Relaxed surfaces of GaAlN2 (Pna21)

Miller indices refer to the conventional cell with roughly a = 5.4 Å, b = 6.3 Å, c = 5.1 Å. A slab's termination, or an adsorbate's site, needn't be the most stable one. Unless it was free, the lattice is the bulk crystal's, which may come from another functional.

A (100) slab (8 Al, 8 Ga and 16 N atoms), relaxed in r2SCAN+rVV10:
32
Lattice="5.0839 0 0 0 6.2724 0 0 0 23.0532" pbc="T T F"
N 4.479 0.814 7.018
N 4.412 3.886 7.051
Ga 2.686 0.79 7.25
Al 2.666 3.917 7.263
Al 5.056 2.36 7.811
Ga 5.051 5.479 7.812
N 1.86 2.383 7.858
N 1.922 5.459 7.923
N 4.5 2.32 9.686
N 4.425 5.52 9.745
Ga 2.555 2.352 9.759
Al 2.546 5.489 9.761
N 1.88 0.751 10.593
Al 5.071 0.782 10.592
Ga 5.07 3.922 10.603
N 1.948 3.954 10.65
Ga 2.528 0.786 12.45
N 4.49 0.818 12.404
Al 2.53 3.918 12.462
N 4.422 3.887 12.46
Al 0.004 2.353 13.292
N 1.883 2.384 13.308
Ga 0.013 5.488 13.295
N 1.958 5.456 13.367
N 4.464 2.323 15.13
Ga 2.509 2.342 15.241
Al 2.514 5.496 15.242
N 4.402 5.519 15.195
Al 0.124 0.781 15.791
Ga 0.144 3.926 15.804
N 1.87 0.75 16.003
N 1.937 3.95 16.035

A (120) slab (16 Al, 16 Ga and 32 N atoms), relaxed in r2SCAN+rVV10:
64
Lattice="5.0839 0 0 0 12.5511 0 0 0 23.0811" pbc="T T F"
N 1.942 1.611 7.04
N 1.871 10.979 6.996
N 1.937 4.715 7.102
N 1.866 7.805 7.059
Ga 0.149 1.576 7.277
Ga 0.142 4.721 7.283
Al 0.12 7.846 7.271
Al 0.127 10.976 7.264
Al 2.517 3.151 7.843
Al 2.51 6.289 7.837
Ga 2.503 9.404 7.806
Ga 2.513 12.542 7.814
N 4.401 6.317 7.887
N 4.46 9.415 7.857
N 4.465 12.517 7.927
N 4.406 3.145 7.954
N 1.888 3.134 9.687
N 1.959 6.321 9.713
N 1.88 12.513 9.746
Al 0.001 0 9.769
Al 0.004 3.134 9.77
Ga 0.015 6.285 9.783
Ga 0.012 9.428 9.781
N 1.952 9.424 9.773
Ga 2.526 1.562 10.608
N 4.487 1.567 10.593
Ga 2.531 4.704 10.606
Al 2.53 7.858 10.614
Al 2.525 10.992 10.615
N 4.419 11.026 10.621
N 4.492 4.672 10.652
N 4.424 7.857 10.679
N 1.882 7.842 12.402
N 1.95 11.026 12.429
N 1.946 1.58 12.488
Ga 5.068 1.586 12.473
N 1.877 4.673 12.46
Al 5.067 4.707 12.466
Al 5.072 7.84 12.467
Ga 5.073 10.994 12.475
Al 2.546 0.014 13.311
Al 2.542 3.148 13.313
N 4.422 3.186 13.335
Ga 2.554 6.27 13.3
N 4.494 6.275 13.308
Ga 2.557 9.413 13.298
N 4.43 0.013 13.394
N 4.501 9.378 13.368
N 1.864 0.002 15.127
N 1.923 3.181 15.154
N 1.918 6.284 15.224
N 1.859 9.382 15.194
Al 5.052 9.41 15.244
Al 5.059 12.548 15.238
Ga 5.055 3.156 15.267
Ga 5.045 6.294 15.275
Ga 2.691 1.572 15.804
Al 2.669 4.722 15.817
Al 2.662 7.853 15.81
Ga 2.684 10.977 15.798
N 4.483 1.536 16.041
N 4.408 7.894 16.022
N 4.479 10.983 15.98
N 4.413 4.719 16.085

A (110) slab (12 Al, 12 Ga and 24 N atoms), relaxed in r2SCAN+rVV10 with the first 16 atoms held:
48
Lattice="5.0839 0 0 0 8.3 0 0 0 25.5763" pbc="T T F"
Ga 0.005 3.27 11.078
N 1.962 3.256 11.116
Al 2.545 1.49 11.419
N 4.436 1.478 11.458
Al 0.003 6.226 12.095
N 1.894 6.185 12.101
Al 2.545 4.454 12.447
N 4.436 4.494 12.441
Al 0.003 0.89 13.123
N 1.894 0.902 13.084
N 4.504 7.424 13.426
Ga 2.547 7.41 13.464
Ga 0.005 3.863 14.16
N 1.962 3.903 14.151
N 4.504 2.037 14.498
Ga 2.547 2.077 14.49
N 1.92 7.98 7.01
Ga 0.112 7.849 7.191
N 4.402 6.193 7.36
Al 2.639 6.416 7.492
N 1.87 2.636 8.001
Al 2.514 0.942 8.234
Al 0.116 2.589 8.211
N 4.411 0.936 8.28
N 1.882 5.622 8.98
Al 5.078 5.6 8.974
Ga 2.526 3.821 9.306
N 4.478 3.855 9.317
N 1.97 0.346 10.028
Ga 0.015 0.284 10.072
Ga 2.544 6.824 10.39
N 4.506 6.763 10.386
Ga 0.001 6.823 15.178
N 1.963 6.833 15.226
Al 2.55 5.07 15.512
N 4.444 5.037 15.58
N 1.873 1.457 16.216
Al 5.071 1.509 16.247
N 4.422 8.073 16.547
Al 2.539 8.043 16.59
N 1.874 4.462 17.234
Ga 2.674 2.747 17.346
Al 5.064 4.409 17.327
N 4.479 2.686 17.514
Ga 0.109 7.246 18.098
N 1.922 7.473 18.241
Ga 2.668 5.792 18.393
N 4.472 5.623 18.605

A (210) slab (20 Al, 20 Ga and 40 N atoms), relaxed in r2SCAN+rVV10 with the first 31 atoms held:
80
Lattice="5.0839 0 0 0 13.6718 0 0 0 25.9825" pbc="T T F"
Ga 2.547 5.218 10.698
N 4.504 5.178 10.694
Ga 0.005 7.021 10.92
N 1.962 7.061 10.924
Ga 2.547 10.613 11.322
N 4.504 10.638 11.29
Al 0.003 12.413 11.531
N 1.894 12.436 11.498
Al 2.545 2.344 11.958
N 4.436 2.384 11.964
N 1.894 4.099 12.148
Al 0.003 4.139 12.154
Al 2.545 7.742 12.581
N 4.436 7.719 12.614
Ga 0.005 9.542 12.79
N 1.962 9.517 12.822
Ga 2.547 13.134 13.192
N 4.504 13.094 13.188
Ga 0.005 1.266 13.414
N 1.962 1.306 13.418
Ga 2.547 4.858 13.816
N 4.504 4.883 13.784
Al 0.003 6.658 14.025
N 1.894 6.681 13.991
Al 2.545 10.261 14.451
N 4.436 10.301 14.457
N 1.894 12.016 14.642
Al 0.003 12.056 14.648
Al 2.545 1.987 15.074
N 4.436 1.964 15.108
Ga 0.005 3.787 15.283
N 4.405 0.232 6.96
Al 2.65 0.35 7.173
N 1.86 1.953 7.165
Al 0.098 1.793 7.355
N 4.404 5.561 7.627
Al 2.639 5.729 7.806
N 1.918 7.369 7.845
Ga 0.099 7.201 7.98
N 4.48 10.934 8.224
Ga 5.061 12.724 8.313
Ga 2.677 11.057 8.423
N 1.937 12.803 8.39
Ga 2.537 2.72 8.776
N 4.489 2.731 8.793
N 1.88 4.522 8.985
Al 5.073 4.497 8.989
Al 2.531 8.113 9.422
N 4.419 8.152 9.464
N 1.873 9.859 9.648
Al 5.074 9.908 9.617
Al 2.548 13.516 10.103
N 4.438 13.47 10.107
Ga 0 1.613 10.308
N 1.96 1.613 10.322
N 1.965 3.771 15.322
N 4.505 7.326 15.689
Ga 2.543 7.387 15.678
Ga 0.015 9.163 15.891
N 1.972 9.228 15.931
N 4.483 12.798 16.281
Ga 2.535 12.763 16.353
N 1.881 0.915 16.491
Al 5.079 0.889 16.554
Al 2.534 4.51 16.996
N 4.42 4.539 16.971
N 1.878 6.254 17.146
Al 5.075 6.278 17.196
Ga 0.138 11.62 17.568
N 4.418 9.908 17.657
Al 2.523 9.96 17.673
N 1.941 11.694 17.784
Ga 2.654 1.797 18.014
N 4.467 1.574 18.165
Ga 0.11 3.279 18.199
N 1.923 3.453 18.396
Ga 2.642 7.215 18.622
N 4.459 7.043 18.759
Al 0.108 8.673 18.812
N 1.865 8.842 18.995

A (320) slab (28 Al, 28 Ga and 56 N atoms), relaxed in r2SCAN+rVV10 with the first 64 atoms held:
112
Lattice="5.0839 0 0 0 21.7318 0 0 0 24.9244" pbc="T T F"
N 4.504 0.415 10.097
Ga 2.547 0.455 10.096
Ga 0.005 2.272 10.11
N 1.962 2.312 10.109
Ga 2.547 5.886 10.097
N 4.504 5.907 10.062
Al 0.003 7.698 10.098
N 1.894 7.717 10.062
Al 2.545 11.326 10.108
N 4.436 11.367 10.11
Al 0.003 13.132 10.097
N 1.894 13.092 10.096
N 4.436 16.741 10.144
Al 2.545 16.76 10.108
Ga 0.005 18.572 10.109
N 1.962 18.551 10.143
N 4.504 14.058 11.631
N 1.894 15.868 11.631
Al 2.545 3.179 11.677
N 4.436 3.16 11.713
Ga 0.005 4.991 11.678
N 1.962 4.97 11.712
Ga 2.547 8.605 11.665
N 4.504 8.565 11.666
Ga 0.005 10.422 11.679
N 1.962 10.463 11.678
Ga 2.547 14.036 11.666
Al 0.003 15.849 11.667
Al 2.545 19.477 11.677
N 4.436 19.517 11.679
N 1.894 21.242 11.665
Al 0.003 21.283 11.666
Ga 2.547 0.455 13.235
N 4.504 0.476 13.2
Al 0.003 2.267 13.236
N 1.894 2.286 13.2
Al 2.545 5.895 13.246
N 4.436 5.936 13.247
Al 0.003 7.701 13.235
N 1.894 7.661 13.234
Al 2.545 11.329 13.246
Ga 0.005 13.141 13.247
N 4.504 16.715 13.235
Ga 2.547 16.756 13.234
Ga 0.005 18.572 13.248
N 1.962 18.613 13.247
N 4.436 11.31 13.281
N 1.962 13.12 13.281
N 4.504 3.134 14.804
Ga 2.547 3.174 14.803
Ga 0.005 4.991 14.817
N 1.962 5.031 14.816
Ga 2.547 8.605 14.804
N 4.504 8.627 14.769
Al 0.003 10.418 14.805
N 1.894 10.437 14.769
Al 2.545 14.045 14.815
N 4.436 14.086 14.816
N 1.894 15.811 14.803
Al 0.003 15.852 14.804
Al 2.545 19.479 14.814
Ga 0.005 21.292 14.815
N 4.436 19.46 14.85
N 1.962 21.27 14.85
N 4.411 0.434 7.011
N 1.926 2.252 7.026
Al 2.655 0.631 7.17
Ga 0.118 2.084 7.173
N 1.88 21.249 8.44
Al 5.069 21.204 8.449
Al 2.523 3.261 8.464
N 4.42 3.255 8.49
N 4.501 19.467 8.549
N 1.895 4.969 8.574
N 4.423 8.579 8.602
N 1.941 10.408 8.611
N 4.482 14.002 8.565
N 1.942 15.896 8.575
Al 0.138 4.889 8.733
Al 2.657 8.771 8.748
Ga 0.123 10.248 8.746
Ga 2.668 14.197 8.726
Ga 0.127 15.693 8.733
Ga 2.695 19.56 8.724
Ga 0.149 13.054 16.179
Ga 2.688 16.848 16.163
N 1.956 13.194 16.333
N 4.495 16.76 16.287
Al 2.534 0.476 16.426
N 4.418 0.509 16.4
N 1.875 2.227 16.387
Al 5.069 2.262 16.423
Al 2.531 5.905 16.432
N 4.422 5.888 16.435
N 1.947 7.683 16.431
Ga 5.078 7.703 16.434
N 4.485 11.322 16.415
Al 5.065 18.491 16.442
N 1.877 18.553 16.379
Ga 2.521 11.401 16.464
Ga 2.641 3.345 17.75
Al 0.096 4.825 17.748
Al 2.641 8.789 17.745
Al 0.11 10.246 17.759
Ga 2.668 19.644 17.765
Ga 0.109 21.122 17.754
N 4.459 3.193 17.899
N 1.861 5.013 17.909
N 4.404 8.654 17.947
N 1.867 10.387 17.948
N 4.472 19.431 17.937
N 1.92 21.321 17.935

A (010) slab (8 Al, 8 Ga and 16 N atoms), relaxed in r2SCAN+rVV10:
32
Lattice="5.0839 0 0 0 5.4357 0 0 0 24.9857" pbc="T T F"
N 1.86 3.142 7.038
N 4.46 4.967 6.975
Al 0.097 3.335 7.195
Ga 2.648 4.806 7.197
Ga 5.076 0.475 8.523
Al 2.528 2.257 8.52
N 4.42 2.292 8.522
N 1.942 0.478 8.603
N 1.96 3.185 10.098
Ga 0 3.184 10.154
Al 2.538 4.983 10.153
N 4.429 5.017 10.171
N 1.885 0.423 11.679
Al 5.079 0.447 11.704
N 4.496 2.238 11.743
Ga 2.539 2.255 11.701
N 4.496 4.956 13.243
N 1.885 3.141 13.307
Al 5.079 3.165 13.281
Ga 2.539 4.972 13.285
Ga 0 0.466 14.832
Al 2.538 2.265 14.832
N 4.429 2.299 14.814
N 1.96 0.467 14.888
N 1.942 3.196 16.383
Ga 5.076 3.193 16.463
Al 2.528 4.975 16.466
N 4.42 5.009 16.464
Al 0.097 0.618 17.791
Ga 2.648 2.088 17.789
N 1.86 0.424 17.948
N 4.46 2.249 18.011

A (320) slab (28 Al, 28 Ga and 56 N atoms), relaxed in r2SCAN+rVV10:
112
Lattice="5.0839 0 0 0 21.7318 0 0 0 23.4348" pbc="T T F"
N 4.404 0.477 7.018
N 1.861 2.222 7.002
N 4.4 5.854 7.045
N 4.457 11.286 7.006
N 1.918 13.183 7.018
N 4.461 16.775 6.98
N 1.865 18.598 6.971
N 1.914 7.681 7.051
Al 2.64 0.624 7.214
Al 0.097 2.084 7.207
Al 2.637 6.049 7.211
Ga 0.097 7.523 7.207
Ga 2.645 11.488 7.187
Ga 0.107 12.973 7.197
Ga 2.649 16.932 7.189
Al 0.106 18.402 7.196
Ga 2.532 3.172 8.52
N 4.487 3.178 8.533
N 1.879 4.988 8.524
Al 5.071 4.959 8.52
Al 2.524 8.621 8.523
Al 5.069 10.398 8.517
Al 2.528 14.065 8.533
Ga 5.072 15.844 8.538
Ga 2.535 19.481 8.534
Ga 5.074 21.271 8.542
N 4.414 8.645 8.566
N 1.871 10.376 8.552
N 4.415 14.03 8.604
N 1.94 15.843 8.611
N 4.489 19.429 8.572
N 1.947 21.32 8.588
N 4.502 5.831 10.131
Ga 2.543 5.892 10.147
N 1.957 7.754 10.14
Ga 2.537 11.329 10.143
N 4.497 11.331 10.093
Al 5.076 13.128 10.146
N 1.886 13.166 10.096
N 1.887 18.533 10.147
N 4.432 0.427 10.194
Al 2.54 0.461 10.174
Ga 0.001 2.261 10.173
N 1.958 2.255 10.189
Ga 5.082 7.696 10.158
Al 2.535 16.763 10.17
N 4.426 16.792 10.158
Al 5.079 18.558 10.162
Al 2.538 3.176 11.725
N 4.429 3.215 11.729
N 1.887 4.943 11.706
Al 5.08 4.982 11.71
Al 2.536 8.614 11.711
N 4.426 8.592 11.746
N 1.95 10.404 11.746
Ga 5.077 10.425 11.712
Ga 2.532 14.037 11.708
N 4.489 13.995 11.706
N 1.947 15.894 11.729
Ga 5.074 15.853 11.727
Ga 2.535 19.464 11.723
N 4.492 19.486 11.689
N 1.884 21.298 11.689
Al 5.078 21.276 11.724
N 4.5 5.903 13.245
N 1.89 7.731 13.24
N 4.499 0.404 13.295
Ga 2.541 0.462 13.277
Ga 0.001 2.265 13.288
N 1.96 2.327 13.304
Ga 2.543 5.897 13.261
Al 5.082 7.697 13.261
Al 2.537 11.332 13.272
N 4.429 11.357 13.288
N 1.884 13.098 13.277
Al 5.077 13.126 13.265
N 4.428 16.724 13.339
Al 2.535 16.761 13.289
N 1.955 18.559 13.342
Ga 5.079 18.561 13.292
N 4.489 8.57 14.847
N 4.482 14.047 14.824
N 1.873 15.859 14.831
Al 2.53 3.199 14.915
N 4.421 3.17 14.91
N 1.945 4.98 14.901
Ga 5.074 4.986 14.914
Ga 2.532 8.619 14.893
Ga 5.077 10.409 14.9
N 1.947 10.461 14.862
Ga 2.53 14.045 14.896
Al 5.07 15.825 14.901
Al 2.527 19.492 14.918
N 4.413 19.513 14.883
N 1.872 21.245 14.869
Al 5.066 21.268 14.912
Ga 2.639 0.635 16.228
Al 0.095 2.109 16.224
Al 2.639 6.074 16.228
Al 0.098 7.534 16.221
Al 2.648 11.488 16.238
Ga 0.107 12.958 16.246
Ga 2.649 16.917 16.238
Ga 0.103 18.402 16.248
N 4.456 0.477 16.384
N 1.859 2.304 16.39
N 4.402 5.935 16.433
N 1.862 7.681 16.417
N 4.46 16.706 16.416
N 1.915 18.604 16.429
N 4.407 11.292 16.464
N 1.919 13.115 16.454

A (100) slab (12 Al, 12 Ga and 24 N atoms), relaxed in r2SCAN+rVV10 with the first 24 atoms held:
48
Lattice="5.0839 0 0 0 6.2724 0 0 0 28.489" pbc="T T F"
Al 0.003 0.785 10.615
N 1.894 0.75 10.593
Ga 0.005 3.919 10.628
N 1.962 3.955 10.647
Ga 2.547 0.783 12.425
N 4.504 0.819 12.406
Al 2.545 3.921 12.439
N 4.436 3.886 12.46
Al 0.003 2.352 13.333
N 1.894 2.386 13.311
Ga 0.005 5.489 13.346
N 1.962 5.454 13.365
N 4.504 2.318 15.124
Ga 2.547 2.353 15.143
Al 2.545 5.488 15.156
N 4.436 5.522 15.178
N 1.894 0.75 16.029
Al 0.003 0.785 16.05
Ga 0.005 3.919 16.064
N 1.962 3.955 16.083
N 4.504 0.819 17.841
Ga 2.547 0.783 17.861
Al 2.545 3.921 17.874
N 4.436 3.886 17.896
N 4.498 0.813 7.027
N 4.43 3.886 7.059
Ga 2.704 0.789 7.251
Al 2.684 3.917 7.264
Al 5.073 2.36 7.822
Ga 5.067 5.478 7.826
N 1.879 2.382 7.862
N 1.94 5.459 7.926
N 4.519 2.32 9.695
Ga 2.577 2.352 9.755
Al 2.567 5.489 9.758
N 4.445 5.52 9.757
Al 0.025 2.353 18.731
N 1.903 2.384 18.732
Ga 0.035 5.488 18.734
N 1.978 5.456 18.794
N 4.482 2.323 20.563
N 4.421 5.518 20.627
Ga 2.525 2.342 20.663
Al 2.531 5.496 20.667
Al 0.142 0.781 21.225
Ga 0.162 3.925 21.238
N 1.889 0.75 21.43
N 1.956 3.949 21.462

A (120) slab (24 Al, 24 Ga and 48 N atoms), relaxed in r2SCAN+rVV10 with the first 32 atoms held:
96
Lattice="5.0839 0 0 0 12.5511 0 0 0 28.514" pbc="T T F"
Ga 0.005 1.581 12.449
Al 0.003 4.707 12.443
Al 0.003 7.844 12.444
N 1.894 7.843 12.403
N 1.962 11.028 12.43
N 1.962 1.58 12.489
N 1.894 4.671 12.462
Ga 0.005 10.993 12.451
N 4.436 3.184 13.336
Ga 2.547 6.274 13.349
N 4.504 6.275 13.308
Ga 2.547 9.413 13.347
Al 2.545 0.011 13.354
N 4.436 0.013 13.395
Al 2.545 3.149 13.355
N 4.504 9.379 13.368
N 1.894 0 15.119
N 1.962 3.185 15.146
Al 0.003 0.002 15.16
Ga 0.005 3.151 15.167
Ga 0.005 6.29 15.165
N 1.962 6.289 15.206
Al 0.003 9.415 15.159
N 1.894 9.38 15.178
N 4.504 10.984 16.025
N 4.504 1.536 16.085
Ga 2.547 1.57 16.063
Al 2.545 4.72 16.07
N 4.436 4.721 16.111
Al 2.545 7.857 16.071
N 4.436 7.893 16.052
Ga 2.547 10.983 16.065
N 1.947 1.611 7.037
N 1.877 10.979 6.993
N 1.943 4.715 7.099
N 1.872 7.805 7.056
Ga 0.155 1.576 7.27
Ga 0.148 4.721 7.276
Al 0.125 7.846 7.265
Al 0.133 10.977 7.258
Al 2.523 3.151 7.843
Al 2.515 6.289 7.837
Ga 2.508 9.404 7.807
Ga 2.517 12.542 7.815
N 4.411 3.145 7.95
N 4.407 6.317 7.882
N 4.466 9.415 7.852
N 4.471 12.517 7.923
N 1.896 3.134 9.685
N 1.967 6.321 9.711
N 1.887 12.513 9.745
Al 0.009 -0.001 9.76
Al 0.013 3.134 9.762
Ga 0.024 6.286 9.774
Ga 0.02 9.427 9.772
N 1.959 9.424 9.771
Ga 2.53 1.561 10.615
N 4.495 1.568 10.588
Ga 2.533 4.705 10.615
N 4.498 4.672 10.647
Al 2.533 7.859 10.622
Al 2.529 10.992 10.622
N 4.425 11.026 10.615
N 4.43 7.856 10.672
N 1.888 4.708 17.842
N 1.884 1.538 17.899
Al 5.071 1.572 17.892
Al 5.075 4.705 17.892
N 1.956 7.892 17.867
Ga 5.075 7.859 17.9
N 1.953 10.996 17.926
Ga 5.072 11.003 17.899
Ga 2.562 3.137 18.742
N 4.501 3.14 18.743
Ga 2.566 6.278 18.74
Al 2.551 0.014 18.754
N 4.429 0.051 18.769
N 4.509 6.243 18.803
Al 2.555 9.43 18.752
N 4.438 9.43 18.829
N 1.929 0.047 20.591
N 1.865 6.247 20.632
N 1.869 9.419 20.565
Ga 5.059 0.022 20.699
N 1.924 3.149 20.662
Ga 5.05 3.16 20.707
Al 5.057 6.275 20.677
Al 5.064 9.413 20.671
Al 2.667 4.718 21.249
Ga 2.689 7.843 21.238
Ga 2.697 10.988 21.244
Al 2.675 1.587 21.256
N 4.485 7.849 21.415
N 4.419 1.585 21.521
N 4.414 4.759 21.458
N 4.489 10.953 21.477

A (110) slab (20 Al, 20 Ga and 40 N atoms), relaxed in r2SCAN+rVV10 with the first 32 atoms held:
80
Lattice="5.0839 0 0 0 8.3 0 0 0 33.7919" pbc="T T F"
Al 0.003 0.89 13.123
N 1.894 0.902 13.084
N 4.504 7.424 13.426
Ga 2.547 7.41 13.464
Ga 0.005 3.863 14.16
N 1.962 3.903 14.151
N 4.504 2.037 14.498
Ga 2.547 2.077 14.49
Ga 0.005 6.83 15.186
N 1.962 6.815 15.224
Al 2.545 5.05 15.527
N 4.436 5.038 15.566
N 1.894 1.445 16.209
Al 0.003 1.485 16.203
N 4.436 8.054 16.549
Al 2.545 8.014 16.555
Al 0.003 4.45 17.231
N 1.894 4.462 17.192
N 4.504 2.684 17.534
Ga 2.547 2.67 17.572
Ga 0.005 7.423 18.268
N 1.962 7.463 18.259
Ga 2.547 5.637 18.598
N 4.504 5.597 18.606
Ga 0.005 2.09 19.293
N 1.962 2.075 19.331
Al 2.545 0.31 19.635
N 4.436 0.298 19.674
Al 0.003 5.045 20.311
N 1.894 5.005 20.317
Al 2.545 3.274 20.663
N 4.436 3.314 20.656
N 1.921 7.975 7.007
Ga 0.112 7.843 7.19
N 4.402 6.187 7.364
Al 2.639 6.411 7.495
N 1.871 2.634 8.008
Al 2.514 0.939 8.228
Al 0.116 2.587 8.225
N 4.411 0.933 8.277
N 1.882 5.618 8.982
Al 5.078 5.594 8.979
Ga 2.529 3.819 9.311
N 4.481 3.851 9.335
N 1.967 0.341 10.021
Ga 0.012 0.278 10.067
Ga 2.542 6.82 10.392
N 4.504 6.759 10.387
Ga 0.012 3.272 11.109
N 1.96 3.258 11.124
Al 2.536 1.489 11.403
N 4.434 1.472 11.449
Al 0.003 6.224 12.096
N 1.892 6.184 12.106
Al 2.542 4.452 12.445
N 4.432 4.497 12.447
Al 0.002 8.012 21.339
N 1.892 8.02 21.294
N 4.502 6.247 21.637
Ga 2.547 6.23 21.679
N 1.961 2.729 22.377
Ga 5.079 2.687 22.397
Ga 2.555 0.897 22.674
N 4.505 0.852 22.708
Ga 0.001 5.65 23.391
N 1.962 5.658 23.441
Al 2.549 3.897 23.733
N 4.442 3.866 23.804
N 1.877 0.282 24.415
Al 5.075 0.332 24.459
Al 2.54 6.871 24.801
N 4.424 6.897 24.761
Ga 2.676 1.571 25.547
Al 5.066 3.233 25.549
N 1.875 3.288 25.454
N 4.481 1.51 25.722
Ga 0.111 6.071 26.312
N 1.924 6.3 26.452
Ga 2.67 4.619 26.61
N 4.474 4.449 26.825
